Relaxed structures from a DFT study of Y on Al's site in Al7BN8 (Cm)

They can include metastable forms and reference structures, such as a clean host or a free molecule. Learned potentials proposed many of the starting structures, and made any amorphous part.

A periodic cell (Al41B6N48Y), relaxed in r2SCAN:
96
Lattice="9.7657 0 0.0055 4.8829 -9.1373 0.0027 -0.0177 0 -10.5579" pbc="T T T"
Al 4.922 -6.075 -10.551
N 12.821 -6.088 -10.547
N 8.025 -3 -10.543
Al 9.894 -3.036 -10.538
Al 7.373 -4.482 -9.67
Al 2.506 -1.573 -9.673
Y 7.445 -7.656 -9.611
N 5.238 -7.638 -9.63
N 10.285 -7.59 -9.626
Al 12.238 -7.584 -9.64
Al 2.477 -4.609 -9.64
N 5.489 -4.557 -9.64
N 10.374 -4.576 -9.625
N 5.516 -1.58 -9.621
Al 7.376 -1.553 -9.629
N 10.387 -1.483 -9.641
Al 4.957 -4.588 -7.86
Al 9.832 -4.556 -7.854
Al 4.954 -1.526 -7.857
Al 9.86 -1.522 -7.855
Al 4.871 -7.602 -7.827
Al 9.885 -7.634 -7.778
N 12.734 -7.491 -7.772
N 3.039 -4.706 -7.805
N 7.917 -4.467 -7.808
N 7.938 -1.649 -7.799
N 3.044 -1.409 -7.814
N 8.014 -7.763 -7.492
N 5.708 -9.118 -7.003
N 5.54 -6.103 -6.993
N 10.59 -6.072 -6.992
B 12.205 -6.092 -6.976
Al 2.502 -3.054 -6.997
N 5.712 -3.056 -7.018
B 7.336 -3.046 -6.992
N 10.428 -3.044 -6.999
N 5.557 -0.039 -6.97
Al 7.384 -0.025 -6.963
B 7.363 -9.106 -6.896
Al 7.385 -6.083 -6.904
N 12.75 -6.1 -5.393
N 7.863 -3.043 -5.417
Al 4.881 -6.095 -5.271
N 3.139 -3.061 -5.277
Al 5.01 -3.05 -5.265
Al 9.761 -3.048 -5.287
N 2.974 -0.038 -5.327
Al 4.875 -0.017 -5.261
N 8.017 -6.07 -5.194
Al 9.889 -6.086 -5.239
Al 0.136 -0.001 -5.249
N 8.028 -0.002 -5.247
Al 12.261 -7.651 -4.365
N 5.503 -7.589 -4.351
N 10.379 -7.644 -4.363
N 5.489 -4.592 -4.361
Al 7.364 -4.572 -4.369
Al 2.501 -4.544 -4.381
N 10.39 -4.535 -4.364
Al 2.481 -1.597 -4.371
N 10.37 -1.558 -4.357
N 5.506 -1.513 -4.357
Al 7.383 -1.493 -4.368
Al 7.383 -7.583 -4.339
Al 4.972 -7.619 -2.573
Al 9.837 -7.608 -2.585
Al 4.957 -4.55 -2.583
N 7.921 -4.638 -2.567
Al 9.836 -4.569 -2.596
N 3.036 -1.709 -2.564
Al 4.951 -1.547 -2.588
Al 9.843 -1.516 -2.579
N 12.819 -7.743 -2.526
N 7.927 -7.502 -2.509
N 3.044 -4.455 -2.54
N 7.932 -1.389 -2.528
N 10.437 -6.087 -1.753
Al 2.513 -0.062 -1.763
N 5.725 -0.004 -1.775
N 5.703 -6.074 -1.731
Al 12.267 -6.096 -1.729
B 7.36 -6.005 -1.735
B 2.463 -3.075 -1.742
N 10.595 -3.051 -1.738
N 5.549 -3.043 -1.712
Al 7.391 -3.023 -1.706
N 0.667 -0.003 -1.711
B 7.335 -0.005 -1.748
N 7.941 -5.88 -0.27
N 2.992 -3.108 -0.136
N 3.258 -0.239 -0.121
N 7.811 -0.008 -0.131
Al 9.807 -6.04 -0.037
Al 4.887 -3.055 0
Al 5.09 -0.056 -0.012
Al 9.703 -0.016 -0.011

A periodic cell (Al41B6N48Y, charge +2), relaxed in r2SCAN:
96
Lattice="9.7657 0 0.0055 4.8829 -9.1373 0.0027 -0.0177 0 -10.5579" pbc="T T T"
Al 4.882 -3.034 -10.55
N 8.032 -3.062 -10.5
Al 9.908 -3.04 -10.537
Al 12.311 -7.645 -9.877
N 5.352 -7.605 -9.673
N 10.337 -7.554 -9.681
Al 7.383 -4.632 -9.745
N 10.422 -4.576 -9.657
Al 7.375 -1.577 -9.658
Al 2.494 -1.524 -9.67
Al 2.501 -4.604 -9.648
N 5.496 -4.528 -9.624
N 5.518 -1.543 -9.611
N 10.38 -1.476 -9.627
Y 7.604 -7.577 -9.41
N 8.073 -5.393 -8.172
N 12.637 -7.786 -8.041
Al 4.709 -7.513 -7.958
Al 10.75 -7.49 -7.881
Al 9.767 -4.667 -7.934
Al 4.982 -1.458 -7.865
Al 9.827 -1.529 -7.88
Al 4.988 -4.514 -7.85
N 3.051 -4.63 -7.732
N 7.892 -1.717 -7.742
N 3.077 -1.423 -7.716
N 6.879 -8.27 -7.29
N 10.406 -9.067 -6.986
N 5.483 -8.98 -7.037
N 5.369 -6.059 -6.994
N 10.356 -3.072 -7.048
Al 2.443 -3.029 -6.951
N 5.737 -2.966 -6.964
Al 7.407 -0.084 -6.959
Al 7.167 -6.3 -6.877
N 10.724 -5.933 -6.917
B 7.204 -2.667 -6.762
B 2.745 -0.262 -6.759
B 12.172 -5.619 -6.723
N 12.74 -5.992 -5.355
N 7.841 -2.987 -5.429
N 7.994 -6.112 -5.272
Al 9.756 -3.017 -5.304
N 3.07 -0.116 -5.302
Al 4.973 -9.088 -5.212
Al 9.837 -9.127 -5.228
N 12.877 -9.109 -5.241
Al 9.859 -6.063 -5.238
Al 4.857 -6.05 -5.246
N 3.103 -3.041 -5.245
Al 4.968 -3.023 -5.212
N 5.511 -7.56 -4.373
Al 7.389 -7.609 -4.353
N 10.387 -7.602 -4.37
Al 12.251 -7.599 -4.353
N 5.494 -4.561 -4.367
Al 7.359 -4.583 -4.405
N 10.355 -4.501 -4.373
N 10.375 -1.521 -4.379
Al 2.463 -4.477 -4.289
Al 2.488 -1.599 -4.291
N 5.525 -1.497 -4.338
Al 7.384 -1.457 -4.302
Al 4.981 -7.601 -2.582
Al 9.854 -7.592 -2.587
N 7.946 -7.509 -2.564
N 7.927 -4.634 -2.622
Al 4.98 -4.529 -2.578
Al 9.824 -4.547 -2.597
Al 4.96 -1.532 -2.561
Al 9.862 -1.501 -2.574
N 12.837 -7.712 -2.549
N 3.062 -4.403 -2.508
N 3.048 -1.677 -2.508
N 7.951 -1.4 -2.52
N 10.625 -9.131 -1.771
N 5.72 -6.062 -1.779
B 7.366 -6.054 -1.791
N 10.461 -6.064 -1.783
B 7.364 -0.048 -1.757
N 5.574 -9.123 -1.735
Al 12.29 -6.059 -1.743
Al 7.411 -3.052 -1.699
B 2.474 -3.039 -1.712
N 5.57 -3.028 -1.697
N 10.605 -3.031 -1.735
Al 2.53 -0.004 -1.715
N 7.918 -5.974 -0.378
N 7.874 -0.073 -0.219
Al 9.801 -6.013 -0.084
N 3.007 -3.066 -0.09
Al 4.9 -9.124 -0.03
Al 5.019 -6.063 -0.025
N 12.906 -6.061 -0.016
N 3.245 -0.147 -0.046
Al 5.081 -0.032 -0.023

A periodic cell (Al41B6N48Y, charge +4), relaxed in r2SCAN:
96
Lattice="9.7657 0 0.0055 4.8829 -9.1373 0.0027 -0.0177 0 -10.5579" pbc="T T T"
Al 5.069 -0.064 -10.551
N 12.759 -6.064 -10.542
Al 4.808 -6.018 -10.531
N 8.009 -3.093 -10.522
Al 9.888 -3.058 -10.524
Al 10.143 -6.128 -10.418
N 10.548 -7.707 -9.656
N 5.237 -7.63 -9.682
Al 12.403 -7.659 -9.642
Al 2.498 -4.56 -9.592
N 5.518 -4.585 -9.631
N 5.48 -1.598 -9.608
Al 7.356 -1.557 -9.636
Al 2.471 -1.499 -9.643
N 10.363 -1.509 -9.622
N 10.396 -4.544 -9.548
N 8.389 -6.035 -9.404
Al 7.349 -4.336 -9.386
N 8.368 -6.722 -8.312
Al 10.096 -7.568 -7.911
Al 9.793 -1.548 -7.858
Al 4.958 -7.618 -7.847
N 12.803 -7.481 -7.754
N 3.058 -4.71 -7.789
Al 4.941 -4.567 -7.83
Al 9.833 -4.489 -7.772
N 7.895 -1.581 -7.789
Al 4.942 -1.499 -7.837
N 2.995 -1.403 -7.756
N 7.911 -4.2 -7.633
N 10.375 -9.098 -6.995
Al 12.242 -9.12 -6.953
N 5.567 -6.104 -7.008
B 12.255 -6.086 -6.972
N 10.619 -6.038 -6.989
Al 2.491 -3.111 -6.962
N 5.677 -3.018 -6.995
N 0.852 -0.039 -6.994
Al 7.354 -5.831 -6.944
N 10.432 -2.999 -6.941
B 7.329 -2.94 -6.928
B 2.295 -0.44 -6.788
N 12.734 -6.109 -5.391
N 7.849 -2.991 -5.352
N 2.944 -0.092 -5.435
Al 4.859 -6.109 -5.284
N 8.008 -6.11 -5.283
Al 9.889 -6.102 -5.252
N 3.122 -3.097 -5.256
Al 4.988 -3.05 -5.252
Al 4.868 -0.024 -5.281
Al 9.744 -3.035 -5.238
Al 0.07 -0.024 -5.231
N 7.983 -0.005 -5.235
Al 7.332 -7.632 -4.489
N 10.33 -7.653 -4.351
Al 12.224 -7.656 -4.366
N 5.48 -7.61 -4.368
Al 2.464 -4.571 -4.373
N 5.489 -4.614 -4.369
Al 7.359 -4.561 -4.443
Al 2.468 -1.656 -4.358
N 5.473 -1.506 -4.359
N 10.346 -4.559 -4.34
Al 7.347 -1.482 -4.334
N 10.371 -1.546 -4.322
Al 4.902 -7.7 -2.615
Al 9.835 -7.637 -2.577
N 7.856 -7.471 -2.551
N 7.871 -4.763 -2.577
Al 9.826 -4.613 -2.572
Al 4.901 -4.54 -2.616
N 3.054 -1.795 -2.575
Al 4.968 -1.581 -2.591
Al 9.808 -1.552 -2.563
N 12.777 -7.767 -2.514
N 3.003 -4.501 -2.519
N 7.904 -1.434 -2.502
B 7.181 -6.068 -2.331
N 5.748 -6.127 -1.767
Al 2.508 -0.249 -1.816
N 5.692 -0.036 -1.763
N 10.345 -6.124 -1.664
Al 12.215 -6.131 -1.734
B 2.441 -3.13 -1.722
N 5.531 -3.091 -1.709
Al 7.355 -3.076 -1.682
N 10.567 -3.085 -1.724
B 7.32 -0.055 -1.727
N 0.694 -0.016 -1.699
N 7.855 -0.072 -0.165
Y 7.192 -7.379 -0.092
N 2.978 -3.076 -0.113
N 3.22 -0.142 -0.107
Al 4.877 -3.055 0.003
Al 9.702 -0.083 -0.007

A periodic cell (Al41B6N48Y, charge +4, atomic moments summing to 1.4 μB), relaxed in r2SCAN:
96
Lattice="9.7657 0 0.0055 4.8829 -9.1373 0.0027 -0.0177 0 -10.5579" pbc="T T T"
Al 5.075 -0.054 -10.551
N 12.75 -6.056 -10.544
Al 4.798 -6.013 -10.54
N 8.02 -3.088 -10.527
Al 9.905 -3.048 -10.525
Al 10.18 -6.076 -10.411
N 10.526 -7.678 -9.651
N 5.162 -7.636 -9.68
Al 12.409 -7.651 -9.637
N 5.52 -4.585 -9.631
Al 2.518 -4.542 -9.594
N 5.485 -1.591 -9.604
Al 7.354 -1.555 -9.634
Al 2.477 -1.501 -9.649
N 10.365 -1.496 -9.624
N 10.441 -4.506 -9.547
N 8.366 -6.018 -9.41
Al 7.342 -4.317 -9.397
N 8.224 -6.842 -8.411
Al 10.097 -7.545 -7.894
Al 9.797 -1.549 -7.858
Al 4.937 -7.624 -7.841
N 3.067 -4.708 -7.786
Al 4.943 -4.57 -7.826
Al 9.849 -4.492 -7.791
N 7.895 -1.591 -7.788
Al 4.94 -1.5 -7.836
N 2.994 -1.404 -7.757
N 12.789 -7.485 -7.744
N 7.919 -4.227 -7.642
N 10.365 -9.091 -6.998
Al 12.237 -9.123 -6.952
N 5.569 -6.112 -7.011
B 12.245 -6.081 -6.961
N 10.624 -6.03 -6.99
Al 2.492 -3.112 -6.962
N 5.686 -3.021 -6.996
N 0.852 -0.039 -6.994
Al 7.356 -5.857 -6.945
B 7.332 -2.951 -6.931
N 10.432 -3.002 -6.943
B 2.294 -0.441 -6.788
N 12.738 -6.11 -5.385
N 7.854 -3.002 -5.357
N 2.946 -0.093 -5.435
Al 4.859 -6.112 -5.282
N 8.016 -6.123 -5.29
Al 9.9 -6.099 -5.252
N 3.127 -3.097 -5.258
Al 4.993 -3.054 -5.252
Al 4.87 -0.023 -5.276
Al 9.749 -3.038 -5.24
Al 0.071 -0.025 -5.231
N 7.983 -0.008 -5.236
Al 7.335 -7.637 -4.481
Al 12.227 -7.658 -4.363
N 5.483 -7.611 -4.364
Al 2.47 -4.57 -4.371
N 5.495 -4.619 -4.369
Al 7.364 -4.573 -4.442
Al 2.47 -1.657 -4.36
N 5.478 -1.509 -4.362
N 10.332 -7.651 -4.347
N 10.351 -4.558 -4.338
Al 7.351 -1.487 -4.336
N 10.372 -1.547 -4.325
Al 4.906 -7.697 -2.609
Al 9.833 -7.631 -2.569
N 7.873 -4.769 -2.577
Al 9.828 -4.607 -2.572
Al 4.91 -4.54 -2.615
N 3.057 -1.787 -2.58
Al 4.97 -1.576 -2.592
Al 9.816 -1.549 -2.564
N 12.78 -7.764 -2.512
N 7.859 -7.475 -2.539
N 3.011 -4.495 -2.52
N 7.91 -1.433 -2.504
B 7.189 -6.079 -2.301
N 5.752 -6.128 -1.752
Al 2.515 -0.235 -1.819
N 5.693 -0.032 -1.766
N 10.347 -6.115 -1.661
Al 12.218 -6.125 -1.738
B 2.452 -3.122 -1.723
N 5.539 -3.087 -1.711
Al 7.363 -3.076 -1.69
N 10.575 -3.08 -1.726
B 7.314 -0.053 -1.729
N 0.694 -0.014 -1.691
N 7.83 -0.073 -0.167
N 2.995 -3.068 -0.122
N 3.233 -0.157 -0.116
Y 7.154 -7.427 -0.019
Al 4.883 -3.043 -0.002
Al 9.673 -0.091 -0.013

A periodic cell (Al41B6N48Y, charge -2), relaxed in r2SCAN:
96
Lattice="9.7657 0 0.0055 4.8829 -9.1373 0.0027 -0.0177 0 -10.5579" pbc="T T T"
Al 4.954 -6.074 -10.55
N 12.848 -6.086 -10.538
Al 9.735 -6.04 -10.517
Al 4.907 -3.07 -10.54
N 8.03 -3.043 -10.514
Al 9.896 -3.039 -10.527
Al 2.521 -1.56 -9.67
N 5.247 -7.642 -9.631
Y 7.458 -7.605 -9.58
N 10.339 -7.618 -9.637
Al 12.26 -7.589 -9.625
Al 2.496 -4.608 -9.625
N 5.526 -4.568 -9.634
Al 7.468 -4.607 -9.571
N 10.412 -4.55 -9.629
N 5.525 -1.581 -9.613
Al 7.387 -1.573 -9.612
N 10.397 -1.485 -9.639
Al 5.008 -4.564 -7.85
Al 9.726 -4.632 -7.886
Al 4.911 -7.602 -7.821
Al 9.79 -7.547 -7.81
N 12.776 -7.465 -7.757
N 3.076 -4.71 -7.794
N 7.935 -1.554 -7.79
N 3.036 -1.465 -7.811
Al 4.94 -1.488 -7.847
Al 9.847 -1.542 -7.847
N 7.855 -4.197 -7.684
N 7.955 -7.915 -7.453
Al 7.496 -6.053 -7.098
N 10.425 -9.117 -6.978
Al 12.252 -9.102 -6.957
N 5.592 -6.093 -7.012
N 10.643 -6.066 -6.968
B 12.233 -6.085 -6.979
Al 2.488 -3.088 -6.998
N 10.411 -3.082 -7.007
N 5.68 -2.991 -6.99
B 7.333 -2.955 -6.964
N 0.805 -0.021 -6.986
B 2.465 -0.028 -6.89
N 12.79 -6.092 -5.375
N 7.863 -2.977 -5.367
Al 9.753 -9.134 -5.267
Al 4.925 -6.087 -5.297
N 8.031 -6.058 -5.277
N 3.125 -3.067 -5.263
Al 9.758 -3.052 -5.29
Al 4.996 -3.025 -5.259
N 2.973 -0.081 -5.297
N 12.899 -9.122 -5.226
Al 9.898 -6.079 -5.25
Al 0.124 -0.008 -5.245
N 5.516 -7.589 -4.368
Al 7.401 -7.581 -4.409
N 10.391 -7.63 -4.351
Al 12.271 -7.63 -4.353
Al 2.508 -4.552 -4.371
N 5.5 -4.576 -4.376
Al 7.38 -4.559 -4.428
N 10.399 -4.537 -4.351
Al 2.478 -1.607 -4.346
N 10.368 -1.562 -4.344
N 5.499 -1.492 -4.341
Al 7.378 -1.471 -4.336
Al 4.981 -7.617 -2.589
Al 9.838 -7.599 -2.574
N 7.931 -7.516 -2.576
Al 4.966 -4.552 -2.595
N 7.923 -4.633 -2.625
Al 9.834 -4.58 -2.581
Al 4.955 -1.543 -2.572
Al 9.847 -1.52 -2.568
N 12.828 -7.738 -2.516
N 3.053 -4.458 -2.531
N 3.04 -1.715 -2.543
N 7.936 -1.391 -2.501
N 5.693 -6.076 -1.763
B 7.366 -6.009 -1.79
Al 2.529 -0.043 -1.758
N 5.735 -0.004 -1.766
N 5.56 -9.136 -1.713
N 10.435 -6.089 -1.714
Al 12.264 -6.095 -1.704
B 2.48 -3.073 -1.723
Al 7.405 -3.058 -1.685
N 10.6 -3.051 -1.729
N 5.56 -3.049 -1.711
B 7.348 -0.015 -1.726
N 7.92 -5.901 -0.397
N 3.02 -3.106 -0.132
N 3.275 -0.22 -0.117
N 7.836 -0.021 -0.13
Al 5.098 -0.055 -0.001
Al 9.726 -0.016 -0.004

A periodic cell (Al41B6N48Y, charge -1, atomic moments summing to 0.5 μB), relaxed in r2SCAN:
96
Lattice="9.7657 0 0.0055 4.8829 -9.1373 0.0027 -0.0177 0 -10.5579" pbc="T T T"
Al 4.945 -6.073 -10.551
N 12.84 -6.085 -10.541
Al 4.892 -3.061 -10.548
N 8.027 -3.023 -10.525
Al 9.896 -3.036 -10.532
Al 2.516 -1.56 -9.668
N 5.244 -7.637 -9.626
Y 7.463 -7.598 -9.577
N 10.32 -7.606 -9.63
Al 12.253 -7.585 -9.634
Al 2.487 -4.607 -9.634
N 5.514 -4.561 -9.636
N 10.391 -4.563 -9.624
Al 7.425 -4.55 -9.623
N 5.522 -1.579 -9.615
Al 7.384 -1.56 -9.622
N 10.394 -1.483 -9.638
Al 4.983 -4.577 -7.856
Al 9.792 -4.578 -7.863
Al 4.894 -7.601 -7.821
Al 9.843 -7.6 -7.794
N 12.756 -7.476 -7.763
N 3.057 -4.708 -7.799
N 7.942 -1.598 -7.796
Al 4.952 -1.51 -7.85
Al 9.858 -1.526 -7.849
N 3.046 -1.441 -7.811
N 7.895 -4.311 -7.733
N 7.993 -7.854 -7.449
N 5.702 -9.136 -6.987
Al 12.265 -9.133 -6.957
N 5.572 -6.097 -7.002
Al 7.444 -6.072 -7.006
N 10.61 -6.068 -6.984
B 12.222 -6.088 -6.981
Al 2.502 -3.069 -6.992
N 10.426 -3.057 -6.999
N 5.7 -3.027 -7.004
B 7.344 -3.009 -6.98
N 5.555 -0.012 -6.974
B 2.476 -0.002 -6.879
N 12.771 -6.094 -5.387
N 7.867 -3.008 -5.389
Al 4.905 -6.091 -5.283
N 3.136 -3.063 -5.265
Al 5.008 -3.036 -5.261
Al 9.763 -3.047 -5.284
N 2.978 -0.061 -5.302
Al 4.878 -0.007 -5.263
N 12.908 -9.129 -5.233
N 8.022 -6.062 -5.241
Al 9.893 -6.082 -5.245
Al 0.133 -0.003 -5.242
N 5.511 -7.587 -4.357
Al 7.393 -7.58 -4.373
N 10.388 -7.634 -4.358
Al 12.269 -7.638 -4.359
N 5.497 -4.583 -4.37
Al 7.375 -4.564 -4.4
Al 2.508 -4.549 -4.375
N 10.398 -4.536 -4.358
Al 2.483 -1.603 -4.352
Al 7.384 -1.481 -4.353
N 10.373 -1.559 -4.346
N 5.506 -1.502 -4.346
Al 4.978 -7.616 -2.579
Al 9.839 -7.602 -2.58
N 7.925 -4.629 -2.6
Al 9.838 -4.573 -2.589
Al 4.962 -4.548 -2.591
Al 4.955 -1.543 -2.577
Al 9.846 -1.517 -2.571
N 12.824 -7.738 -2.521
N 7.932 -7.509 -2.546
N 3.05 -4.453 -2.534
N 3.04 -1.71 -2.547
N 7.936 -1.387 -2.514
N 5.7 -6.07 -1.75
B 7.364 -5.999 -1.774
Al 2.524 -0.046 -1.755
N 5.733 -0.002 -1.77
N 10.439 -6.087 -1.733
Al 12.27 -6.093 -1.715
B 2.474 -3.071 -1.728
N 10.6 -3.05 -1.731
N 5.558 -3.045 -1.712
Al 7.401 -3.036 -1.695
N 0.675 0 -1.714
B 7.346 -0.01 -1.734
N 7.935 -5.881 -0.354
N 3.009 -3.103 -0.131
N 3.269 -0.22 -0.113
N 7.831 -0.012 -0.131
Al 9.782 -6.042 0
Al 5.096 -0.053 -0.006
Al 9.722 -0.012 -0.006

A periodic cell (Al41B6N48Y, charge +1, atomic moments summing to 0.8 μB), relaxed in r2SCAN:
96
Lattice="9.7657 0 0.0055 4.8829 -9.1373 0.0027 -0.0177 0 -10.5579" pbc="T T T"
N 8.027 -3.011 -10.526
Al 9.91 -3.025 -10.54
Al 2.534 -4.581 -9.653
N 10.457 -4.554 -9.681
Al 7.375 -4.532 -9.745
Al 2.476 -1.515 -9.657
N 5.338 -7.615 -9.625
N 10.276 -7.56 -9.619
Al 12.236 -7.564 -9.638
N 5.499 -4.54 -9.645
N 5.497 -1.551 -9.61
Al 7.357 -1.548 -9.629
N 10.351 -1.477 -9.622
Y 7.553 -7.429 -9.518
N 8.11 -5.196 -8.222
Al 9.852 -4.685 -7.94
Al 4.996 -4.586 -7.854
Al 4.903 -1.496 -7.862
Al 4.899 -7.619 -7.837
Al 9.911 -7.626 -7.77
N 12.768 -7.49 -7.782
N 3.074 -4.712 -7.793
Al 9.835 -1.563 -7.844
N 3.001 -1.454 -7.782
N 7.883 -1.636 -7.737
N 7.991 -7.939 -7.419
N 5.549 -6.112 -6.983
N 10.646 -6.101 -6.98
B 12.237 -6.09 -6.964
Al 2.458 -3.103 -6.992
N 10.361 -3.126 -7.038
N 5.733 -2.995 -6.983
N 0.798 -0.034 -6.995
N 5.551 -0.036 -6.959
Al 12.26 -9.087 -6.933
Al 7.38 -6.191 -6.915
B 2.446 -0.11 -6.902
B 7.19 -2.625 -6.774
N 12.76 -6.093 -5.38
N 7.832 -2.971 -5.429
Al 4.878 -6.096 -5.264
N 3.106 -3.055 -5.27
Al 9.756 -3.045 -5.305
N 2.97 -0.058 -5.316
N 12.897 -9.121 -5.222
N 8.028 -6.069 -5.229
Al 9.908 -6.08 -5.245
Al 4.963 -3.036 -5.227
Al 0.122 -0.002 -5.239
Al 4.871 -0.015 -5.244
N 5.504 -7.59 -4.357
Al 7.379 -7.589 -4.357
N 10.378 -7.64 -4.362
N 5.485 -4.58 -4.374
Al 7.349 -4.561 -4.411
Al 2.492 -4.543 -4.369
N 10.379 -4.523 -4.377
N 10.354 -1.562 -4.355
Al 12.258 -7.629 -4.344
Al 2.464 -1.599 -4.337
N 5.498 -1.506 -4.333
Al 7.369 -1.44 -4.301
Al 4.961 -7.619 -2.581
Al 9.838 -7.595 -2.588
N 7.926 -4.61 -2.618
Al 4.96 -4.537 -2.587
Al 9.843 -4.548 -2.609
Al 4.942 -1.529 -2.562
Al 9.842 -1.503 -2.567
N 12.813 -7.737 -2.512
N 7.922 -7.486 -2.548
N 3.049 -4.431 -2.535
N 3.03 -1.672 -2.531
N 7.93 -1.369 -2.495
N 5.703 -6.072 -1.763
N 10.452 -6.072 -1.778
B 7.353 -6.045 -1.849
N 5.544 -9.127 -1.707
N 10.598 -9.123 -1.745
B 12.218 -9.123 -1.71
Al 12.282 -6.078 -1.73
B 2.466 -3.044 -1.726
N 5.555 -3.034 -1.708
Al 7.393 -3.015 -1.707
N 10.596 -3.034 -1.74
Al 2.504 -0.014 -1.722
N 7.958 -5.862 -0.449
N 12.71 -9.129 -0.098
Al 9.861 -6.006 -0.059
N 3.004 -3.05 -0.132
Al 14.621 -9.124 0.009
Al 4.962 -6.076 -0.004
N 12.868 -6.083 0.007
Al 4.888 -3.03 0
N 3.206 -0.118 -0.047
Al 5.049 -0.024 0.003

A periodic cell (Al41B6N48Y, charge +3, atomic moments summing to 0.7 μB), relaxed in r2SCAN:
96
Lattice="9.7657 0 0.0055 4.8829 -9.1373 0.0027 -0.0177 0 -10.5579" pbc="T T T"
N 8.041 -3.054 -10.508
Al 9.916 -3.034 -10.539
Al 12.291 -7.645 -9.884
Al 7.386 -4.61 -9.757
N 10.327 -7.548 -9.678
Al 2.512 -4.603 -9.655
N 10.435 -4.568 -9.66
Al 7.374 -1.571 -9.672
Al 2.496 -1.523 -9.682
N 5.371 -7.601 -9.646
N 5.502 -4.528 -9.625
N 5.519 -1.541 -9.619
N 10.383 -1.469 -9.612
Y 7.605 -7.54 -9.398
N 8.089 -5.355 -8.187
N 12.622 -7.786 -8.043
Al 4.661 -7.471 -7.966
Al 10.742 -7.488 -7.881
Al 9.794 -4.66 -7.939
Al 4.988 -4.509 -7.854
Al 9.8 -1.569 -7.883
Al 5.007 -1.468 -7.872
N 3.059 -4.641 -7.732
N 7.886 -1.718 -7.742
N 3.096 -1.444 -7.721
N 6.797 -8.408 -7.225
N 5.479 -8.959 -7.059
N 10.397 -9.067 -6.991
N 5.39 -6.063 -6.995
N 10.365 -3.076 -7.038
N 5.742 -2.974 -6.961
Al 7.396 -0.086 -6.962
Al 7.187 -6.154 -6.874
N 10.726 -5.933 -6.916
Al 2.448 -3.049 -6.945
B 7.206 -2.67 -6.756
B 12.173 -5.625 -6.72
B 2.793 -0.356 -6.742
N 12.745 -5.994 -5.356
N 7.845 -2.991 -5.426
N 7.998 -6.113 -5.273
Al 9.759 -3.018 -5.297
N 3.075 -0.109 -5.314
Al 4.95 -9.098 -5.186
Al 9.856 -9.122 -5.227
N 12.871 -9.108 -5.247
Al 4.859 -6.051 -5.239
Al 9.87 -6.06 -5.235
N 3.107 -3.037 -5.241
Al 4.973 -3.026 -5.206
N 5.514 -7.567 -4.377
N 10.386 -7.599 -4.368
N 5.502 -4.566 -4.366
Al 7.364 -4.577 -4.385
N 10.358 -4.499 -4.369
N 10.383 -1.518 -4.38
Al 7.39 -7.597 -4.336
Al 12.249 -7.597 -4.349
Al 2.468 -4.477 -4.285
Al 2.491 -1.604 -4.277
N 5.523 -1.494 -4.339
Al 7.383 -1.459 -4.299
Al 4.982 -7.603 -2.577
Al 9.86 -7.59 -2.582
N 7.949 -7.502 -2.557
N 7.933 -4.647 -2.607
Al 4.984 -4.53 -2.575
Al 9.833 -4.545 -2.591
Al 4.966 -1.528 -2.557
Al 9.865 -1.497 -2.567
N 12.838 -7.719 -2.548
N 3.068 -4.401 -2.507
N 3.054 -1.668 -2.5
N 7.957 -1.398 -2.524
N 10.626 -9.127 -1.767
N 5.727 -6.066 -1.776
B 7.373 -6.06 -1.795
N 10.469 -6.063 -1.781
B 7.369 -0.034 -1.759
N 5.578 -9.119 -1.725
Al 7.415 -9.136 -1.702
Al 12.297 -6.058 -1.743
B 2.48 -3.038 -1.71
N 5.576 -3.028 -1.7
Al 7.415 -3.047 -1.704
N 10.612 -3.026 -1.734
N 7.928 -5.982 -0.367
N 7.88 -0.066 -0.218
Al 9.819 -6.006 -0.084
N 3.012 -3.061 -0.093
Al 4.903 -9.118 -0.021
Al 5.023 -6.064 -0.025
N 12.914 -6.068 -0.013
Al 4.905 -3.034 0.002
N 3.235 -0.121 -0.025
Al 5.073 -0.027 -0.022
